Relaxed structures from a DFT study of the etch step *RuF4 + *F → RuF5(g) (the Ru is an adatom, and takes F from the terrace) on Ru(0001) with 8.9 F per nm² on its terrace

They can include metastable forms and reference structures, such as a clean host or a free molecule. Learned potentials proposed many of the starting structures, and made any amorphous part.

A slab (F13Ru65), relaxed in r2SCAN+rVV10 with the first 32 atoms held:
78
Lattice="10.788 0 0 -5.394 9.3427 0 0 0 20" pbc="T T F"
Ru 0 1.557 6
Ru 2.697 1.557 6
Ru 5.394 1.557 6
Ru 8.091 1.557 6
Ru -1.348 3.893 6
Ru 1.349 3.893 6
Ru 4.046 3.893 6
Ru 6.743 3.893 6
Ru -2.697 6.229 6
Ru 0 6.229 6
Ru 2.697 6.229 6
Ru 5.394 6.229 6
Ru -4.045 8.564 6
Ru -1.348 8.564 6
Ru 1.349 8.564 6
Ru 4.046 8.564 6
Ru 1.349 0.779 8.126
Ru 4.045 0.779 8.126
Ru 6.743 0.779 8.126
Ru 9.44 0.779 8.126
Ru 0 3.114 8.126
Ru 2.697 3.114 8.126
Ru 5.394 3.114 8.126
Ru 8.091 3.114 8.126
Ru -1.348 5.45 8.126
Ru 1.349 5.45 8.126
Ru 4.046 5.45 8.126
Ru 6.743 5.45 8.126
Ru -2.697 7.786 8.126
Ru 0 7.786 8.126
Ru 2.697 7.786 8.126
Ru 5.394 7.786 8.126
Ru 8.077 1.565 10.233
Ru -0.01 1.569 10.256
Ru 2.69 1.56 10.251
Ru 5.383 1.565 10.268
Ru -1.369 3.903 10.269
Ru 1.346 3.897 10.274
Ru 4.025 3.905 10.272
Ru 6.73 3.898 10.268
Ru -2.698 6.227 10.26
Ru -0.011 6.235 10.271
Ru 2.692 6.23 10.274
Ru 5.389 6.233 10.251
Ru -4.054 8.569 10.253
Ru -1.347 8.566 10.26
Ru 1.329 8.577 10.269
Ru 4.03 8.567 10.256
Ru 1.326 0.803 12.271
Ru 4.036 0.77 12.282
Ru 6.729 0.815 12.305
Ru 9.434 0.782 12.292
Ru -0.023 3.127 12.301
Ru 5.368 3.13 12.315
Ru 8.053 3.108 12.305
Ru 1.356 5.446 12.313
Ru -1.336 5.502 12.342
Ru 6.746 5.463 12.282
Ru -0.039 7.749 12.343
Ru -2.746 7.814 12.33
Ru 2.674 7.8 12.301
Ru 5.362 7.793 12.271
Ru 2.62 3.074 12.371
Ru 4.041 5.537 12.371
F 5.493 0.03 13.859
F 10.698 0.052 13.866
F 8.047 1.584 13.863
F 8.115 4.57 13.859
F -3.982 6.964 13.87
F -2.627 9.309 13.87
F -0.755 6.665 13.998
F -0.18 3.101 14.187
F 2.619 7.949 14.187
F 2.472 2.533 14.39
F 5.219 3.216 14.386
Ru 3.462 4.23 14.389
F 1.713 5.24 14.352
F 4.436 5.936 14.39

A slab (F13Ru65, net moment 2.2 μB), relaxed in r2SCAN+rVV10 with the first 32 atoms held:
78
Lattice="10.788 0 0 -5.394 9.3427 0 0 0 20" pbc="T T F"
Ru 0 1.557 6
Ru 2.697 1.557 6
Ru 5.394 1.557 6
Ru 8.091 1.557 6
Ru -1.348 3.893 6
Ru 1.349 3.893 6
Ru 4.046 3.893 6
Ru 6.743 3.893 6
Ru -2.697 6.229 6
Ru 0 6.229 6
Ru 2.697 6.229 6
Ru 5.394 6.229 6
Ru -4.045 8.564 6
Ru -1.348 8.564 6
Ru 1.349 8.564 6
Ru 4.046 8.564 6
Ru 1.349 0.779 8.126
Ru 4.045 0.779 8.126
Ru 6.743 0.779 8.126
Ru 9.44 0.779 8.126
Ru 0 3.114 8.126
Ru 2.697 3.114 8.126
Ru 5.394 3.114 8.126
Ru 8.091 3.114 8.126
Ru -1.348 5.45 8.126
Ru 1.349 5.45 8.126
Ru 4.046 5.45 8.126
Ru 6.743 5.45 8.126
Ru -2.697 7.786 8.126
Ru 0 7.786 8.126
Ru 2.697 7.786 8.126
Ru 5.394 7.786 8.126
Ru 8.078 1.565 10.236
Ru -0.011 1.568 10.258
Ru 2.689 1.555 10.252
Ru 5.385 1.564 10.267
Ru -1.369 3.904 10.27
Ru 1.341 3.896 10.266
Ru 4.027 3.903 10.269
Ru 6.732 3.897 10.267
Ru -2.698 6.226 10.262
Ru -0.008 6.233 10.273
Ru 2.691 6.233 10.266
Ru 5.391 6.236 10.252
Ru -4.054 8.569 10.254
Ru -1.347 8.566 10.262
Ru 1.329 8.577 10.27
Ru 4.031 8.568 10.258
Ru 1.325 0.801 12.276
Ru 4.037 0.774 12.281
Ru 6.729 0.814 12.308
Ru 9.434 0.782 12.292
Ru -0.02 3.128 12.301
Ru 2.641 3.085 12.33
Ru 5.356 3.136 12.312
Ru 8.054 3.109 12.308
Ru 1.364 5.441 12.31
Ru -1.334 5.5 12.346
Ru 4.044 5.513 12.33
Ru 6.742 5.46 12.281
Ru -0.036 7.749 12.346
Ru -2.744 7.812 12.328
Ru 2.675 7.796 12.301
Ru 5.363 7.795 12.276
F 5.494 0.026 13.863
F 10.699 0.052 13.869
F 8.045 1.584 13.867
F 8.119 4.572 13.863
F -4 6.962 13.871
F -2.635 9.326 13.871
F -0.728 6.649 14.001
F -0.165 3.104 14.188
F 2.623 7.934 14.188
F 2.48 2.57 14.438
F 5.155 3.252 14.42
F 1.723 5.234 14.406
F 4.409 5.91 14.438
Ru 3.43 4.248 14.479

A slab (F13Ru65), relaxed in r2SCAN+rVV10 with the first 32 atoms held:
78
Lattice="10.788 0 0 -5.394 9.3427 0 0 0 20" pbc="T T F"
Ru 0 1.557 6
Ru 2.697 1.557 6
Ru 5.394 1.557 6
Ru 8.091 1.557 6
Ru -1.348 3.893 6
Ru 1.349 3.893 6
Ru 4.046 3.893 6
Ru 6.743 3.893 6
Ru -2.697 6.229 6
Ru 0 6.229 6
Ru 2.697 6.229 6
Ru 5.394 6.229 6
Ru -4.045 8.564 6
Ru -1.348 8.564 6
Ru 1.349 8.564 6
Ru 4.046 8.564 6
Ru 1.349 0.779 8.126
Ru 4.045 0.779 8.126
Ru 6.743 0.779 8.126
Ru 9.44 0.779 8.126
Ru 0 3.114 8.126
Ru 2.697 3.114 8.126
Ru 5.394 3.114 8.126
Ru 8.091 3.114 8.126
Ru -1.348 5.45 8.126
Ru 1.349 5.45 8.126
Ru 4.046 5.45 8.126
Ru 6.743 5.45 8.126
Ru -2.697 7.786 8.126
Ru 0 7.786 8.126
Ru 2.697 7.786 8.126
Ru 5.394 7.786 8.126
Ru 8.077 1.565 10.233
Ru -0.01 1.569 10.256
Ru 2.69 1.56 10.251
Ru 5.383 1.565 10.268
Ru -1.369 3.903 10.269
Ru 1.345 3.897 10.274
Ru 4.024 3.905 10.271
Ru 6.73 3.899 10.268
Ru -2.698 6.227 10.26
Ru -0.01 6.235 10.271
Ru 2.693 6.23 10.274
Ru 5.389 6.233 10.252
Ru -4.054 8.569 10.253
Ru -1.348 8.566 10.26
Ru 1.329 8.577 10.269
Ru 4.031 8.567 10.256
Ru 1.327 0.803 12.271
Ru 4.037 0.77 12.282
Ru 6.727 0.813 12.304
Ru 9.435 0.781 12.294
Ru -0.024 3.128 12.301
Ru 5.367 3.13 12.314
Ru 8.053 3.11 12.304
Ru 1.356 5.446 12.313
Ru -1.337 5.5 12.341
Ru 6.746 5.462 12.283
Ru -2.745 7.814 12.329
Ru -0.037 7.751 12.341
Ru 2.674 7.8 12.301
Ru 5.362 7.793 12.272
Ru 2.619 3.075 12.371
Ru 4.041 5.537 12.372
F 5.491 0.035 13.862
F 10.696 0.049 13.867
F 8.056 1.578 13.86
F 8.109 4.57 13.861
F -3.983 6.964 13.87
F -2.63 9.311 13.87
F -0.755 6.665 13.997
F -0.182 3.103 14.187
F 2.616 7.949 14.187
F 2.47 2.534 14.39
F 5.217 3.217 14.385
Ru 3.459 4.231 14.39
F 1.712 5.242 14.352
F 4.433 5.937 14.391

A slab (F13Ru65, net moment 2.2 μB), relaxed in r2SCAN+rVV10 with the first 32 atoms held:
78
Lattice="10.788 0 0 -5.394 9.3427 0 0 0 20" pbc="T T F"
Ru 0 1.557 6
Ru 2.697 1.557 6
Ru 5.394 1.557 6
Ru 8.091 1.557 6
Ru -1.348 3.893 6
Ru 1.349 3.893 6
Ru 4.046 3.893 6
Ru 6.743 3.893 6
Ru -2.697 6.229 6
Ru 0 6.229 6
Ru 2.697 6.229 6
Ru 5.394 6.229 6
Ru -4.045 8.564 6
Ru -1.348 8.564 6
Ru 1.349 8.564 6
Ru 4.046 8.564 6
Ru 1.349 0.779 8.126
Ru 4.045 0.779 8.126
Ru 6.743 0.779 8.126
Ru 9.44 0.779 8.126
Ru 0 3.114 8.126
Ru 2.697 3.114 8.126
Ru 5.394 3.114 8.126
Ru 8.091 3.114 8.126
Ru -1.348 5.45 8.126
Ru 1.349 5.45 8.126
Ru 4.046 5.45 8.126
Ru 6.743 5.45 8.126
Ru -2.697 7.786 8.126
Ru 0 7.786 8.126
Ru 2.697 7.786 8.126
Ru 5.394 7.786 8.126
Ru 8.078 1.565 10.236
Ru -0.011 1.568 10.258
Ru 2.689 1.555 10.252
Ru 5.385 1.564 10.267
Ru -1.369 3.904 10.27
Ru 1.341 3.896 10.266
Ru 4.027 3.903 10.269
Ru 6.732 3.897 10.267
Ru -2.698 6.226 10.262
Ru -0.008 6.233 10.274
Ru 2.691 6.233 10.266
Ru 5.391 6.236 10.252
Ru -4.054 8.569 10.254
Ru -1.347 8.566 10.262
Ru 1.329 8.577 10.27
Ru 4.031 8.568 10.258
Ru 1.325 0.801 12.276
Ru 4.037 0.774 12.282
Ru 6.728 0.813 12.308
Ru 9.434 0.782 12.293
Ru -0.02 3.128 12.301
Ru 2.641 3.084 12.33
Ru 5.356 3.136 12.312
Ru 8.054 3.11 12.308
Ru 1.364 5.441 12.31
Ru -1.335 5.499 12.345
Ru 4.044 5.513 12.33
Ru 6.742 5.459 12.281
Ru -0.036 7.749 12.345
Ru -2.743 7.812 12.328
Ru 2.675 7.795 12.301
Ru 5.363 7.795 12.276
F 5.492 0.029 13.864
F 10.699 0.052 13.869
F 8.046 1.583 13.866
F 8.116 4.572 13.864
F -4.001 6.962 13.871
F -2.635 9.326 13.871
F -0.728 6.649 14
F -0.165 3.104 14.188
F 2.623 7.933 14.188
F 2.48 2.57 14.438
F 5.155 3.252 14.42
F 1.722 5.234 14.406
F 4.409 5.91 14.438
Ru 3.43 4.248 14.479

A slab (F13Ru65), relaxed in r2SCAN+rVV10 with the first 32 atoms held:
78
Lattice="10.788 0 0 -5.394 9.3427 0 0 0 20" pbc="T T F"
Ru 0 1.557 6
Ru 2.697 1.557 6
Ru 5.394 1.557 6
Ru 8.091 1.557 6
Ru -1.348 3.893 6
Ru 1.349 3.893 6
Ru 4.046 3.893 6
Ru 6.743 3.893 6
Ru -2.697 6.229 6
Ru 0 6.229 6
Ru 2.697 6.229 6
Ru 5.394 6.229 6
Ru -4.045 8.564 6
Ru -1.348 8.564 6
Ru 1.349 8.564 6
Ru 4.046 8.564 6
Ru 1.349 0.779 8.126
Ru 4.045 0.779 8.126
Ru 6.743 0.779 8.126
Ru 9.44 0.779 8.126
Ru 0 3.114 8.126
Ru 2.697 3.114 8.126
Ru 5.394 3.114 8.126
Ru 8.091 3.114 8.126
Ru -1.348 5.45 8.126
Ru 1.349 5.45 8.126
Ru 4.046 5.45 8.126
Ru 6.743 5.45 8.126
Ru -2.697 7.786 8.126
Ru 0 7.786 8.126
Ru 2.697 7.786 8.126
Ru 5.394 7.786 8.126
Ru 0.001 1.558 10.25
Ru 2.698 1.561 10.249
Ru -1.363 3.889 10.245
Ru 1.343 8.572 10.247
Ru 4.036 8.571 10.243
Ru 5.39 1.564 10.258
Ru 8.088 1.568 10.272
Ru 1.359 3.898 10.261
Ru 4.03 3.91 10.268
Ru 6.734 3.911 10.258
Ru -2.694 6.239 10.297
Ru -0.007 6.235 10.279
Ru 2.707 6.223 10.272
Ru 5.4 6.24 10.263
Ru -4.044 8.561 10.255
Ru -1.352 8.559 10.256
Ru 6.662 0.748 12.301
Ru 9.523 0.74 12.31
Ru 1.354 0.805 12.257
Ru 4.05 0.78 12.274
Ru 5.357 3.117 12.291
Ru -0.024 3.161 12.267
Ru 8.031 3.204 12.316
Ru -1.299 5.371 12.332
Ru 6.769 5.388 12.349
Ru 1.368 5.466 12.303
Ru 0.023 7.823 12.302
Ru 2.684 7.804 12.281
Ru 5.349 7.829 12.28
Ru 2.611 3.089 12.374
Ru 4.057 5.527 12.39
Ru -2.708 7.848 12.373
F 8.125 1.553 13.73
F -1.295 6.923 13.844
F 6.701 6.982 13.819
F 5.528 0.041 13.927
F 2.713 0.068 13.888
F 5.21 9.342 13.933
F -0.602 3.998 14.002
F 7.487 4.348 14.001
F 2.631 7.961 14.17
F 2.242 2.63 14.392
F 5.053 3.148 14.354
Ru 3.36 4.255 14.406
F 1.664 5.341 14.355
F 4.433 5.896 14.411

A slab (F13Ru65, net moment 2.2 μB), relaxed in r2SCAN+rVV10 with the first 32 atoms held:
78
Lattice="10.788 0 0 -5.394 9.3427 0 0 0 20" pbc="T T F"
Ru 0 1.557 6
Ru 2.697 1.557 6
Ru 5.394 1.557 6
Ru 8.091 1.557 6
Ru -1.348 3.893 6
Ru 1.349 3.893 6
Ru 4.046 3.893 6
Ru 6.743 3.893 6
Ru -2.697 6.229 6
Ru 0 6.229 6
Ru 2.697 6.229 6
Ru 5.394 6.229 6
Ru -4.045 8.564 6
Ru -1.348 8.564 6
Ru 1.349 8.564 6
Ru 4.046 8.564 6
Ru 1.349 0.779 8.126
Ru 4.045 0.779 8.126
Ru 6.743 0.779 8.126
Ru 9.44 0.779 8.126
Ru 0 3.114 8.126
Ru 2.697 3.114 8.126
Ru 5.394 3.114 8.126
Ru 8.091 3.114 8.126
Ru -1.348 5.45 8.126
Ru 1.349 5.45 8.126
Ru 4.046 5.45 8.126
Ru 6.743 5.45 8.126
Ru -2.697 7.786 8.126
Ru 0 7.786 8.126
Ru 2.697 7.786 8.126
Ru 5.394 7.786 8.126
Ru 2.696 1.557 10.25
Ru -1.363 3.89 10.248
Ru 1.343 8.573 10.25
Ru 4.038 8.572 10.245
Ru 0.001 1.557 10.252
Ru 5.393 1.564 10.259
Ru 8.089 1.568 10.272
Ru 1.354 3.896 10.255
Ru 4.031 3.908 10.267
Ru 6.736 3.908 10.258
Ru -2.694 6.239 10.298
Ru -0.004 6.233 10.282
Ru 2.705 6.227 10.264
Ru 5.404 6.243 10.265
Ru -4.045 8.563 10.258
Ru -1.351 8.558 10.257
Ru 9.516 0.745 12.31
Ru 1.351 0.809 12.264
Ru 4.051 0.781 12.274
Ru 6.668 0.75 12.305
Ru 2.637 3.1 12.329
Ru 5.347 3.124 12.294
Ru -0.021 3.162 12.268
Ru 8.035 3.198 12.319
Ru -1.297 5.378 12.334
Ru 6.767 5.386 12.347
Ru 1.379 5.456 12.301
Ru 4.057 5.507 12.345
Ru 0.021 7.817 12.304
Ru 2.685 7.8 12.281
Ru 5.354 7.831 12.287
Ru -2.704 7.844 12.367
F 8.126 1.551 13.745
F 6.689 6.976 13.822
F 5.524 0.047 13.926
F 10.62 0.008 13.93
F 2.713 0.077 13.886
F -1.288 6.923 13.855
F -0.583 4.017 14.003
F 7.473 4.336 14.003
F 2.637 7.948 14.172
F 2.275 2.65 14.445
F 5.008 3.176 14.402
F 1.691 5.328 14.406
F 4.405 5.874 14.445
Ru 3.348 4.261 14.486

A slab (F13Ru65, net moment 2.3 μB), relaxed in r2SCAN+rVV10 with the first 32 atoms held:
78
Lattice="10.788 0 0 -5.394 9.3427 0 0 0 22.5" pbc="T T F"
Ru 0 1.557 6
Ru 2.697 1.557 6
Ru 5.394 1.557 6
Ru 8.091 1.557 6
Ru -1.348 3.893 6
Ru 1.349 3.893 6
Ru 4.046 3.893 6
Ru 6.743 3.893 6
Ru -2.697 6.229 6
Ru 0 6.229 6
Ru 2.697 6.229 6
Ru 5.394 6.229 6
Ru -4.045 8.564 6
Ru -1.348 8.564 6
Ru 1.349 8.564 6
Ru 4.046 8.564 6
Ru 1.349 0.779 8.126
Ru 4.045 0.779 8.126
Ru 6.743 0.779 8.126
Ru 9.44 0.779 8.126
Ru 0 3.114 8.126
Ru 2.697 3.114 8.126
Ru 5.394 3.114 8.126
Ru 8.091 3.114 8.126
Ru -1.348 5.45 8.126
Ru 1.349 5.45 8.126
Ru 4.046 5.45 8.126
Ru 6.743 5.45 8.126
Ru -2.697 7.786 8.126
Ru 0 7.786 8.126
Ru 2.697 7.786 8.126
Ru 5.394 7.786 8.126
Ru 8.077 1.565 10.235
Ru -0.011 1.568 10.258
Ru 2.689 1.555 10.252
Ru 5.385 1.564 10.267
Ru -1.37 3.904 10.27
Ru 1.341 3.896 10.266
Ru 4.027 3.903 10.269
Ru 6.732 3.897 10.267
Ru -2.698 6.226 10.262
Ru -0.009 6.233 10.273
Ru 2.69 6.233 10.265
Ru 5.391 6.237 10.252
Ru -4.055 8.569 10.254
Ru -1.347 8.566 10.262
Ru 1.328 8.577 10.271
Ru 4.031 8.568 10.258
Ru 1.325 0.801 12.276
Ru 4.036 0.775 12.281
Ru 6.729 0.814 12.309
Ru 9.433 0.783 12.293
Ru -0.021 3.128 12.301
Ru 2.64 3.083 12.33
Ru 5.356 3.136 12.312
Ru 8.053 3.107 12.308
Ru 1.363 5.441 12.309
Ru -1.335 5.501 12.346
Ru 4.043 5.513 12.33
Ru 6.741 5.46 12.281
Ru -0.037 7.748 12.345
Ru -2.744 7.812 12.327
Ru 2.675 7.795 12.301
Ru 5.363 7.794 12.277
F 5.494 0.027 13.862
F 10.699 0.054 13.869
F 8.043 1.583 13.868
F 8.118 4.572 13.861
F -4.004 6.962 13.871
F -2.636 9.327 13.871
F -0.728 6.648 14.002
F -0.166 3.103 14.189
F 2.624 7.934 14.189
F 2.478 2.571 14.437
F 5.152 3.255 14.42
F 1.719 5.234 14.407
F 4.408 5.91 14.438
Ru 3.427 4.25 14.48

A slab (F8Ru64), relaxed in r2SCAN+rVV10 with the first 32 atoms held:
72
Lattice="10.788 0 0 -5.394 9.3427 0 0 0 22.5" pbc="T T F"
Ru 0 1.557 6
Ru 2.697 1.557 6
Ru 5.394 1.557 6
Ru 8.091 1.557 6
Ru -1.348 3.893 6
Ru 1.349 3.893 6
Ru 4.046 3.893 6
Ru 6.743 3.893 6
Ru -2.697 6.229 6
Ru 0 6.229 6
Ru 2.697 6.229 6
Ru 5.394 6.229 6
Ru -4.045 8.564 6
Ru -1.348 8.564 6
Ru 1.349 8.564 6
Ru 4.046 8.564 6
Ru 1.349 0.779 8.126
Ru 4.045 0.779 8.126
Ru 6.743 0.779 8.126
Ru 9.44 0.779 8.126
Ru 0 3.114 8.126
Ru 2.697 3.114 8.126
Ru 5.394 3.114 8.126
Ru 8.091 3.114 8.126
Ru -1.348 5.45 8.126
Ru 1.349 5.45 8.126
Ru 4.046 5.45 8.126
Ru 6.743 5.45 8.126
Ru -2.697 7.786 8.126
Ru 0 7.786 8.126
Ru 2.697 7.786 8.126
Ru 5.394 7.786 8.126
Ru 5.396 1.546 10.247
Ru 1.352 3.891 10.232
Ru -2.711 6.248 10.248
Ru -1.362 8.561 10.249
Ru -0.005 1.549 10.257
Ru 2.692 1.541 10.26
Ru 8.087 1.54 10.303
Ru -1.363 3.875 10.253
Ru 4.041 3.898 10.254
Ru 6.748 3.887 10.273
Ru 0.01 6.228 10.252
Ru 2.693 6.23 10.257
Ru 5.383 6.219 10.266
Ru -4.038 8.561 10.25
Ru 1.351 8.566 10.28
Ru 4.034 8.567 10.274
Ru -1.372 5.422 12.245
Ru 1.31 0.789 12.296
Ru 4.084 0.803 12.287
Ru 2.715 3.104 12.266
Ru 5.344 3.137 12.277
Ru 0.059 3.164 12.281
Ru 8.085 3.159 12.331
Ru 1.347 5.382 12.299
Ru 4.025 5.407 12.288
Ru 6.718 5.424 12.303
Ru 2.693 7.742 12.314
Ru -0.055 7.755 12.271
Ru 5.412 7.755 12.266
Ru 6.643 0.76 12.365
Ru 9.54 0.755 12.353
Ru -2.686 7.787 12.39
F 8.101 1.523 13.802
F -2.632 4.626 13.924
F -4.11 7.185 13.92
F 0.122 0.544 13.999
F 5.285 0.789 14.009
F 0.565 4.317 13.989
F -1.269 7.492 13.968
F 2.78 7.718 14.223

A slab (F13Ru65), relaxed in r2SCAN+rVV10 with the first 32 atoms held:
78
Lattice="10.788 0 0 -5.394 9.3427 0 0 0 22.5" pbc="T T F"
Ru 0 1.557 6
Ru 2.697 1.557 6
Ru 5.394 1.557 6
Ru 8.091 1.557 6
Ru -1.348 3.893 6
Ru 1.349 3.893 6
Ru 4.046 3.893 6
Ru 6.743 3.893 6
Ru -2.697 6.229 6
Ru 0 6.229 6
Ru 2.697 6.229 6
Ru 5.394 6.229 6
Ru -4.045 8.564 6
Ru -1.348 8.564 6
Ru 1.349 8.564 6
Ru 4.046 8.564 6
Ru 1.349 0.779 8.126
Ru 4.045 0.779 8.126
Ru 6.743 0.779 8.126
Ru 9.44 0.779 8.126
Ru 0 3.114 8.126
Ru 2.697 3.114 8.126
Ru 5.394 3.114 8.126
Ru 8.091 3.114 8.126
Ru -1.348 5.45 8.126
Ru 1.349 5.45 8.126
Ru 4.046 5.45 8.126
Ru 6.743 5.45 8.126
Ru -2.697 7.786 8.126
Ru 0 7.786 8.126
Ru 2.697 7.786 8.126
Ru 5.394 7.786 8.126
Ru 0 1.557 10.227
Ru 2.693 1.551 10.238
Ru 8.085 1.558 10.237
Ru -1.353 3.898 10.237
Ru -4.042 8.571 10.238
Ru 5.39 1.565 10.258
Ru 1.343 3.902 10.254
Ru 4.038 3.909 10.26
Ru 6.731 3.9 10.305
Ru -2.705 6.228 10.258
Ru 0.006 6.239 10.276
Ru 2.675 6.241 10.272
Ru 5.377 6.227 10.26
Ru -1.342 8.561 10.316
Ru 1.343 8.554 10.276
Ru 4.035 8.564 10.254
Ru 1.327 0.791 12.272
Ru 6.753 0.784 12.297
Ru 9.438 0.81 12.251
Ru 4.043 0.895 12.317
Ru -0.028 3.1 12.251
Ru 2.699 3.081 12.253
Ru 5.297 3.079 12.325
Ru 8.156 3.077 12.294
Ru -1.348 5.438 12.297
Ru 1.263 5.361 12.336
Ru 6.725 5.551 12.325
Ru -2.8 7.73 12.317
Ru 5.423 7.801 12.253
Ru 2.731 7.904 12.336
Ru 4.044 5.451 12.35
Ru 0.101 7.727 12.394
F 6.666 3.937 13.732
F -1.475 8.637 13.691
F -1.281 2.297 13.883
F 3.962 2.376 13.926
F 6.667 7.059 13.926
F 1.322 0.794 14.17
F 6.702 0.916 14.186
F -1.488 5.416 14.186
F 1.374 4.694 14.311
Ru 2.454 6.368 14.345
F 0.708 7.377 14.349
F 3.364 8.141 14.311
F 4.191 5.366 14.395
F 2.368 6.419 16.19

A slab (F13Ru65), relaxed in r2SCAN+rVV10 with the first 32 atoms held:
78
Lattice="10.788 0 0 -5.394 9.3427 0 0 0 22.5" pbc="T T F"
Ru 0 1.557 6
Ru 2.697 1.557 6
Ru 5.394 1.557 6
Ru 8.091 1.557 6
Ru -1.348 3.893 6
Ru 1.349 3.893 6
Ru 4.046 3.893 6
Ru 6.743 3.893 6
Ru -2.697 6.229 6
Ru 0 6.229 6
Ru 2.697 6.229 6
Ru 5.394 6.229 6
Ru -4.045 8.564 6
Ru -1.348 8.564 6
Ru 1.349 8.564 6
Ru 4.046 8.564 6
Ru 1.349 0.779 8.126
Ru 4.045 0.779 8.126
Ru 6.743 0.779 8.126
Ru 9.44 0.779 8.126
Ru 0 3.114 8.126
Ru 2.697 3.114 8.126
Ru 5.394 3.114 8.126
Ru 8.091 3.114 8.126
Ru -1.348 5.45 8.126
Ru 1.349 5.45 8.126
Ru 4.046 5.45 8.126
Ru 6.743 5.45 8.126
Ru -2.697 7.786 8.126
Ru 0 7.786 8.126
Ru 2.697 7.786 8.126
Ru 5.394 7.786 8.126
Ru -0.01 1.563 10.238
Ru 2.691 1.555 10.246
Ru -2.682 6.224 10.246
Ru -4.047 8.573 10.236
Ru -1.345 8.565 10.243
Ru 5.38 1.57 10.268
Ru 8.072 1.556 10.282
Ru -1.373 3.895 10.267
Ru 1.344 3.895 10.261
Ru 4.019 3.903 10.275
Ru 6.725 3.888 10.285
Ru 0.001 6.223 10.274
Ru 2.692 6.228 10.264
Ru 5.391 6.23 10.253
Ru 1.339 8.579 10.267
Ru 4.033 8.568 10.26
Ru 4.054 0.736 12.276
Ru 1.299 0.776 12.261
Ru 6.634 0.763 12.346
Ru 9.493 0.76 12.316
Ru 2.595 3.009 12.338
Ru -0.007 3.122 12.293
Ru 8.057 3.166 12.322
Ru 1.392 5.417 12.314
Ru 6.773 5.473 12.271
Ru 4.058 5.57 12.334
Ru -0.038 7.748 12.283
Ru -2.747 7.788 12.268
Ru 2.681 7.788 12.304
Ru 5.404 7.79 12.255
Ru 5.364 3.122 12.352
Ru -1.35 5.468 12.355
F 8.053 1.544 13.781
F 0.076 0.241 13.911
F 8.108 4.595 13.903
F -3.872 7.172 13.902
F 5.256 0.333 13.952
F -0.807 6.748 13.963
F -0.153 3.107 14.175
F 2.627 7.931 14.189
F 2.608 2.416 14.325
Ru 3.647 4.112 14.35
F 1.865 5.126 14.298
F 4.562 5.869 14.315
F 5.402 3.143 14.408
F 3.486 4.214 16.186

A slab (F13Ru65), relaxed in r2SCAN+rVV10 with the first 32 atoms held:
78
Lattice="10.788 0 0 -5.394 9.3427 0 0 0 22.5" pbc="T T F"
Ru 0 1.557 6
Ru 2.697 1.557 6
Ru 5.394 1.557 6
Ru 8.091 1.557 6
Ru -1.348 3.893 6
Ru 1.349 3.893 6
Ru 4.046 3.893 6
Ru 6.743 3.893 6
Ru -2.697 6.229 6
Ru 0 6.229 6
Ru 2.697 6.229 6
Ru 5.394 6.229 6
Ru -4.045 8.564 6
Ru -1.348 8.564 6
Ru 1.349 8.564 6
Ru 4.046 8.564 6
Ru 1.349 0.779 8.126
Ru 4.045 0.779 8.126
Ru 6.743 0.779 8.126
Ru 9.44 0.779 8.126
Ru 0 3.114 8.126
Ru 2.697 3.114 8.126
Ru 5.394 3.114 8.126
Ru 8.091 3.114 8.126
Ru -1.348 5.45 8.126
Ru 1.349 5.45 8.126
Ru 4.046 5.45 8.126
Ru 6.743 5.45 8.126
Ru -2.697 7.786 8.126
Ru 0 7.786 8.126
Ru 2.697 7.786 8.126
Ru 5.394 7.786 8.126
Ru 2.699 1.558 10.24
Ru 1.355 3.897 10.237
Ru 6.724 3.896 10.236
Ru -0.001 1.555 10.253
Ru 5.381 1.568 10.261
Ru 8.08 1.562 10.26
Ru -1.364 3.908 10.252
Ru 4.029 3.912 10.27
Ru -2.721 6.238 10.282
Ru -0.011 6.23 10.261
Ru 2.675 6.242 10.276
Ru 5.376 6.233 10.286
Ru -4.047 8.565 10.271
Ru -1.357 8.562 10.252
Ru 1.347 8.569 10.261
Ru 4.048 8.567 10.262
Ru 4.02 0.731 12.277
Ru 6.716 0.794 12.301
Ru 9.43 0.796 12.277
Ru -0.032 3.134 12.252
Ru 2.672 3.057 12.268
Ru 5.379 3.142 12.276
Ru 8.071 3.127 12.301
Ru 1.243 5.367 12.333
Ru 6.692 5.421 12.326
Ru -1.366 5.463 12.303
Ru 0.037 7.765 12.302
Ru 5.412 7.802 12.297
Ru 2.703 7.906 12.34
Ru 1.347 0.841 12.361
Ru 4.012 5.445 12.353
Ru -2.654 7.844 12.367
F 0.108 0.011 13.869
F -1.336 2.442 13.861
F 6.566 3.889 13.892
F 6.782 6.92 13.855
F 1.922 2.149 13.964
F -1.993 9.061 13.989
F 6.71 0.921 14.189
F -1.516 5.427 14.184
F 1.198 4.779 14.312
F 0.496 7.486 14.292
F 3.189 8.201 14.327
F 4.002 5.456 14.418
Ru 2.262 6.455 14.356
F 2.082 6.548 16.191
